Relaxed structures: Y2GeMoO8

The amount of La in Y2GeMoO8 was varied, by putting it in place of one Y atom (site 2 of 2) in cells of 60 and 24 atoms. In each cell the atoms and the lattice relaxed.

Y2GeMoO8 (I-4), relaxed in BEEF-vdW (VASP):
{"group": "I-4", "cell": {"a": 5.148, "c": 11.194}, "sites": [["Ge", "2b", 0, 0, 0.5], ["Mo", "2d", 0, 0.5, 0.75], ["O", "8g", 0.1542, 0.7583, 0.831], ["O", "8g", 0.1655, 0.246, 0.414], ["Y", "2a", 0, 0, 0], ["Y", "2c", 0, 0.5, 0.25]]}

Y2GeMoO8 (I-4), relaxed in r2SCAN50 (our DFT code):
{"group": "I-4", "cell": {"a": 5.039, "c": 10.923}, "sites": [["Ge", "2b", 0, 0, 0.5], ["Mo", "2d", 0, 0.5, 0.75], ["O", "8g", 0.1539, 0.755, 0.8315], ["O", "8g", 0.1655, 0.2414, 0.4136], ["Y", "2a", 0, 0, 0], ["Y", "2c", 0, 0.5, 0.25]]}

Y2GeMoO8 (I-4), relaxed in LDA (CP2K):
{"group": "I-4", "cell": {"a": 5.024, "c": 10.805}, "sites": [["Ge", "2b", 0, 0, 0.5], ["Mo", "2d", 0, 0.5, 0.75], ["O", "8g", 0.1609, 0.7629, 0.8335], ["O", "8g", 0.1733, 0.2379, 0.4115], ["Y", "2a", 0, 0, 0], ["Y", "2c", 0, 0.5, 0.25]]}

La substituting for Y (site 2 of 2) in Y2GeMoO8 (I-4), 10% La, relaxed in HSE06 (our DFT code):
{"group": "I-4", "cell": {"a": 11.412, "c": 11.096}, "sites": [["Ge", "2b", 0, 0, 0.5], ["Ge", "8g", 0.1033, 0.2971, 0.998], ["La", "2c", 0, 0.5, 0.25], ["Mo", "2d", 0, 0.5, 0.75], ["Mo", "8g", 0.1014, 0.8035, 0.2395], ["O", "8g", 0.0157, 0.645, 0.083], ["O", "8g", 0.0173, 0.1251, 0.1664], ["O", "8g", 0.033, 0.6984, 0.3318], ["O", "8g", 0.046, 0.1818, 0.9072], ["O", "8g", 0.0716, 0.6127, 0.8308], ["O", "8g", 0.0734, 0.1106, 0.4172], ["O", "8g", 0.0846, 0.6637, 0.585], ["O", "8g", 0.0896, 0.171, 0.6715], ["O", "8g", 0.2156, 0.723, 0.1683], ["O", "8g", 0.2156, 0.2285, 0.0826], ["Y", "2a", 0, 0, 0], ["Y", "8g", 0.0992, 0.7996, 0.749], ["Y", "8g", 0.1005, 0.2956, 0.5014]]}

La substituting for Y (site 2 of 2) in Y2GeMoO8 (I-4), 10% La, relaxed in PBEsol (our DFT code):
{"group": "I-4", "cell": {"a": 11.39, "c": 11.016}, "sites": [["Ge", "2b", 0, 0, 0.5], ["Ge", "8g", 0.1033, 0.2969, 0.9983], ["La", "2c", 0, 0.5, 0.25], ["Mo", "2d", 0, 0.5, 0.75], ["Mo", "8g", 0.1012, 0.8028, 0.239], ["O", "8g", 0.0179, 0.6473, 0.0851], ["O", "8g", 0.0193, 0.1249, 0.1655], ["O", "8g", 0.0331, 0.696, 0.3339], ["O", "8g", 0.0471, 0.1801, 0.906], ["O", "8g", 0.0719, 0.6146, 0.8321], ["O", "8g", 0.0735, 0.1118, 0.4162], ["O", "8g", 0.083, 0.6617, 0.5862], ["O", "8g", 0.0884, 0.1705, 0.67], ["O", "8g", 0.2167, 0.2288, 0.0842], ["O", "8g", 0.218, 0.7229, 0.1671], ["Y", "2a", 0, 0, 0], ["Y", "8g", 0.0985, 0.7994, 0.749], ["Y", "8g", 0.1006, 0.2956, 0.5014]]}

La substituting for Y (site 2 of 2) in Y2GeMoO8 (I-4), 10% La, relaxed in r2SCAN (our DFT code):
{"group": "I-4", "cell": {"a": 11.434, "c": 11.096}, "sites": [["Ge", "2b", 0, 0, 0.5], ["Ge", "8g", 0.1031, 0.297, 0.9979], ["La", "2c", 0, 0.5, 0.25], ["Mo", "2d", 0, 0.5, 0.75], ["Mo", "8g", 0.1013, 0.8032, 0.2403], ["O", "8g", 0.0161, 0.6458, 0.0833], ["O", "8g", 0.0179, 0.1249, 0.1665], ["O", "8g", 0.0326, 0.6972, 0.3334], ["O", "8g", 0.0458, 0.1816, 0.9072], ["O", "8g", 0.0722, 0.6135, 0.8313], ["O", "8g", 0.0727, 0.1108, 0.4168], ["O", "8g", 0.0846, 0.6627, 0.5855], ["O", "8g", 0.0887, 0.1715, 0.6706], ["O", "8g", 0.2156, 0.2293, 0.0829], ["O", "8g", 0.2162, 0.7227, 0.1683], ["Y", "2a", 0, 0, 0], ["Y", "8g", 0.0991, 0.7994, 0.7491], ["Y", "8g", 0.1004, 0.2959, 0.5014]]}

La substituting for Y (site 2 of 2) in Y2GeMoO8 (I-4), 10% La, relaxed in BEEF-vdW (VASP):
{"group": "I-4", "cell": {"a": 11.556, "c": 11.252}, "sites": [["Ge", "2b", 0, 0, 0.5], ["Ge", "8g", 0.1028, 0.2975, 0.9978], ["La", "2c", 0, 0.5, 0.25], ["Mo", "2d", 0, 0.5, 0.75], ["Mo", "8g", 0.1012, 0.8032, 0.2419], ["O", "8g", 0.0159, 0.6426, 0.0826], ["O", "8g", 0.0168, 0.125, 0.1675], ["O", "8g", 0.0319, 0.6973, 0.333], ["O", "8g", 0.0429, 0.1819, 0.9085], ["O", "8g", 0.0725, 0.613, 0.8305], ["O", "8g", 0.073, 0.1115, 0.417], ["O", "8g", 0.0845, 0.6646, 0.5853], ["O", "8g", 0.0886, 0.1722, 0.6711], ["O", "8g", 0.2151, 0.723, 0.1692], ["O", "8g", 0.2157, 0.2287, 0.0826], ["Y", "2a", 0, 0, 0], ["Y", "8g", 0.0995, 0.7996, 0.7492], ["Y", "8g", 0.1008, 0.2964, 0.5013]]}

La substituting for Y (site 2 of 2) in Y2GeMoO8 (I-4), 10% La, relaxed in r2SCAN+D3(BJ) (our DFT code):
{"group": "I-4", "cell": {"a": 11.405, "c": 11.053}, "sites": [["Ge", "2b", 0, 0, 0.5], ["Ge", "8g", 0.1031, 0.297, 0.998], ["La", "2c", 0, 0.5, 0.25], ["Mo", "2d", 0, 0.5, 0.75], ["Mo", "8g", 0.1012, 0.8031, 0.2403], ["O", "8g", 0.0164, 0.6463, 0.0836], ["O", "8g", 0.0183, 0.125, 0.1662], ["O", "8g", 0.0328, 0.6968, 0.3339], ["O", "8g", 0.0462, 0.1814, 0.9069], ["O", "8g", 0.0721, 0.6138, 0.8317], ["O", "8g", 0.0725, 0.111, 0.4165], ["O", "8g", 0.0844, 0.6623, 0.5859], ["O", "8g", 0.0884, 0.1713, 0.6702], ["O", "8g", 0.2158, 0.2294, 0.0832], ["O", "8g", 0.2166, 0.7228, 0.1681], ["Y", "2a", 0, 0, 0], ["Y", "8g", 0.099, 0.7994, 0.7492], ["Y", "8g", 0.1003, 0.296, 0.5013]]}

La substituting for Y (site 2 of 2) in Y2GeMoO8 (I-4), 10% La, relaxed in r2SCAN50 (our DFT code):
{"group": "I-4", "cell": {"a": 11.314, "c": 10.982}, "sites": [["Ge", "2b", 0, 0, 0.5], ["Ge", "8g", 0.1034, 0.2969, 0.9978], ["La", "2c", 0, 0.5, 0.25], ["Mo", "2d", 0, 0.5, 0.75], ["Mo", "8g", 0.1014, 0.8037, 0.2394], ["O", "8g", 0.0151, 0.6464, 0.0827], ["O", "8g", 0.017, 0.1254, 0.1663], ["O", "8g", 0.0336, 0.6991, 0.3319], ["O", "8g", 0.0473, 0.1822, 0.9068], ["O", "8g", 0.0712, 0.6121, 0.8311], ["O", "8g", 0.0727, 0.1098, 0.417], ["O", "8g", 0.0855, 0.6629, 0.5852], ["O", "8g", 0.0901, 0.1707, 0.6714], ["O", "8g", 0.215, 0.7232, 0.1685], ["O", "8g", 0.2151, 0.229, 0.0823], ["Y", "2a", 0, 0, 0], ["Y", "8g", 0.0992, 0.7994, 0.7492], ["Y", "8g", 0.1, 0.2955, 0.5013]]}

La substituting for Y (site 2 of 2) in Y2GeMoO8 (I-4), 10% La, relaxed in LDA (CP2K):
{"group": "I-4", "cell": {"a": 11.276, "c": 10.88}, "sites": [["Ge", "2b", 0, 0, 0.5], ["Ge", "8g", 0.1035, 0.2963, 0.9986], ["La", "2c", 0, 0.5, 0.25], ["Mo", "2d", 0, 0.5, 0.75], ["Mo", "8g", 0.101, 0.8024, 0.2365], ["O", "8g", 0.019, 0.6526, 0.086], ["O", "8g", 0.0218, 0.1225, 0.165], ["O", "8g", 0.0324, 0.6953, 0.3353], ["O", "8g", 0.0505, 0.1794, 0.9052], ["O", "8g", 0.0736, 0.6162, 0.8328], ["O", "8g", 0.0744, 0.1106, 0.4169], ["O", "8g", 0.0829, 0.6582, 0.5862], ["O", "8g", 0.0881, 0.171, 0.6697], ["O", "8g", 0.2165, 0.2295, 0.0844], ["O", "8g", 0.2205, 0.7206, 0.1664], ["Y", "2a", 0, 0, 0], ["Y", "8g", 0.0977, 0.7991, 0.7488], ["Y", "8g", 0.1006, 0.2944, 0.5018]]}

La substituting for Y (site 2 of 2) in Y2GeMoO8 (I-4), 25% La, relaxed in HSE06 (our DFT code):
24
Lattice="-2.5712 2.5789 5.5792 -2.5712 2.5789 -5.5792 -5.1242 -5.1395 0" pbc="T T T"
O -6.899 -1.362 -3.694
O -3.281 1.271 -3.715
Y -5.129 -2.565 -2.785
La -5.138 2.583 -2.775
Mo -2.567 0.005 -2.727
O -3.935 -0.758 -1.892
O -8.93 -0.71 -1.871
O -6.47 0.737 -1.871
O -1.198 0.767 -1.892
O -6.385 -1.752 -0.949
O -3.737 1.678 -0.917
Ge -2.609 -2.593 0.004
Ge -7.649 -2.537 0.004
Y -10.207 0.047 -0.003
Y -5.193 -0.02 -0.003
O -8.497 -1.272 0.904
O -6.903 1.299 0.904
O -3.501 -1.398 0.988
O -1.632 1.407 0.988
O -5.93 -1.19 1.885
O -4.423 1.317 1.864
Mo -5.129 -2.565 2.682
O -6.444 -0.8 4.63
O -3.968 0.91 4.662

La substituting for Y (site 2 of 2) in Y2GeMoO8 (I-4), 25% La, relaxed in PBEsol (our DFT code):
24
Lattice="-2.5663 2.5728 5.5362 -2.5663 2.5728 -5.5362 -5.1128 -5.1258 0" pbc="T T T"
O -6.862 -1.368 -3.681
O -3.295 1.276 -3.704
Y -5.118 -2.558 -2.767
La -5.128 2.578 -2.752
Mo -2.561 0.005 -2.701
O -3.941 -0.776 -1.863
O -1.182 0.786 -1.863
O -8.916 -0.731 -1.834
O -6.452 0.761 -1.834
O -6.369 -1.73 -0.959
O -3.717 1.644 -0.927
Ge -2.607 -2.588 0.004
Ge -7.629 -2.528 0.004
Y -10.189 0.047 -0.004
Y -5.179 -0.017 -0.004
O -8.498 -1.269 0.911
O -6.87 1.299 0.911
O -3.521 -1.401 1
O -1.601 1.411 1
O -4.394 1.307 1.832
O -5.94 -1.175 1.855
Mo -5.118 -2.558 2.657
O -6.433 -0.813 4.577
O -3.972 0.939 4.609

La substituting for Y (site 2 of 2) in Y2GeMoO8 (I-4), 25% La, relaxed in r2SCAN (our DFT code):
24
Lattice="-2.5758 2.5782 5.5786 -2.5758 2.5782 -5.5786 -5.1447 -5.1495 0" pbc="T T T"
O -6.915 -1.375 -3.696
O -3.291 1.274 -3.724
Y -5.146 -2.573 -2.789
La -5.15 2.58 -2.778
Mo -2.574 0.002 -2.719
O -3.961 -0.77 -1.889
O -8.964 -0.732 -1.855
O -6.48 0.742 -1.855
O -1.187 0.773 -1.889
O -6.412 -1.756 -0.956
O -3.732 1.662 -0.923
Ge -2.621 -2.599 0.001
Ge -7.671 -2.547 0.001
Y -10.24 0.036 -0.002
Y -5.204 -0.025 -0.002
O -8.525 -1.287 0.906
O -6.919 1.297 0.906
O -3.517 -1.405 0.988
O -1.631 1.409 0.988
O -5.954 -1.193 1.882
O -4.433 1.308 1.854
Mo -5.146 -2.573 2.695
O -6.457 -0.812 4.622
O -3.992 0.919 4.656

La substituting for Y (site 2 of 2) in Y2GeMoO8 (I-4), 25% La, relaxed in BEEF-vdW (VASP):
24
Lattice="-2.6022 2.6049 5.6597 -2.6022 2.6049 -5.6597 -5.1981 -5.2035 0" pbc="T T T"
O -3.321 1.291 -3.773
O -6.997 -1.385 -3.739
Y -5.2 -2.6 -2.829
Mo -2.601 0.002 -2.773
La -5.203 2.607 -2.819
O -3.994 -0.772 -1.927
O -9.066 -0.732 -1.889
O -6.538 0.742 -1.889
O -1.207 0.775 -1.927
O -6.47 -1.778 -0.963
O -3.803 1.697 -0.931
Ge -7.759 -2.576 0.002
Ge -2.64 -2.625 0.002
Y -10.351 0.039 -0.001
Y -5.253 -0.03 -0.001
O -8.61 -1.285 0.919
O -6.993 1.295 0.919
O -3.534 -1.393 0.988
O -1.667 1.396 0.988
O -6.004 -1.211 1.921
O -4.482 1.317 1.887
Mo -5.2 -2.6 2.749
O -6.532 -0.818 4.696
O -4.001 0.911 4.729

La substituting for Y (site 2 of 2) in Y2GeMoO8 (I-4), 25% La, relaxed in r2SCAN+D3(BJ) (our DFT code):
24
Lattice="-2.5697 2.5754 5.5565 -2.5697 2.5754 -5.5565 -5.1241 -5.1354 0" pbc="T T T"
O -6.887 -1.369 -3.685
O -3.289 1.275 -3.716
Y -5.128 -2.564 -2.778
La -5.136 2.579 -2.764
Mo -2.566 0.004 -2.716
O -3.946 -0.768 -1.879
O -1.186 0.776 -1.879
O -8.933 -0.726 -1.843
O -6.462 0.749 -1.843
O -6.39 -1.745 -0.955
O -3.721 1.658 -0.92
Ge -2.611 -2.592 0.003
Ge -7.645 -2.535 0.003
Y -10.209 0.042 -0.003
Y -5.186 -0.019 -0.003
O -8.502 -1.281 0.908
O -6.893 1.304 0.908
O -3.512 -1.406 0.989
O -1.619 1.413 0.989
O -4.412 1.308 1.84
O -5.939 -1.183 1.872
Mo -5.128 -2.564 2.678
O -6.436 -0.807 4.601
O -3.981 0.925 4.637

La substituting for Y (site 2 of 2) in Y2GeMoO8 (I-4), 25% La, relaxed in r2SCAN50 (our DFT code):
24
Lattice="-2.5504 2.563 5.5214 -2.5504 2.563 -5.5214 -5.0715 -5.0969 0" pbc="T T T"
O -6.836 -1.342 -3.656
O -3.252 1.26 -3.681
Y -5.079 -2.541 -2.755
Mo -2.543 0.007 -2.709
La -5.093 2.57 -2.744
O -8.838 -0.69 -1.852
O -3.889 -0.742 -1.873
O -6.421 0.734 -1.852
O -1.197 0.756 -1.873
O -6.332 -1.736 -0.939
O -3.691 1.672 -0.903
Ge -2.586 -2.573 0.007
Ge -7.572 -2.509 0.007
Y -5.146 -0.009 -0.004
Y -10.113 0.053 -0.004
O -8.414 -1.268 0.899
O -6.844 1.312 0.899
O -3.474 -1.405 0.981
O -1.612 1.42 0.981
O -4.385 1.317 1.84
O -5.872 -1.177 1.866
Mo -5.079 -2.541 2.645
O -6.376 -0.783 4.582
O -3.946 0.906 4.619

La substituting for Y (site 2 of 2) in Y2GeMoO8 (I-4), 25% La, relaxed in LDA (CP2K):
24
Lattice="-2.5395 2.5023 5.4649 -2.5395 2.5023 -5.4649 -5.1585 -5.0842 0" pbc="T T T"
O -6.863 -1.414 -3.642
O -3.248 1.22 -3.646
Mo -2.559 -0.02 -2.556
O -8.935 -0.843 -1.786
O -4.015 -0.813 -1.833
O -6.421 0.724 -1.786
O -1.103 0.773 -1.833
O -6.408 -1.743 -0.975
O -3.609 1.513 -0.936
Ge -7.626 -2.556 -0.017
Ge -2.651 -2.568 -0.017
Y -10.174 -0.052 0.007
Y -5.182 -0.067 0.007
O -8.49 -1.332 0.869
O -6.866 1.213 0.869
O -3.544 -1.416 0.985
O -1.575 1.376 0.985
O -5.954 -1.208 1.823
O -4.41 1.242 1.819
Mo -5.139 -2.562 2.678
Y -7.678 -0.06 2.712
La -2.559 -0.02 2.722
O -6.409 -0.878 4.49
O -4.05 0.949 4.529
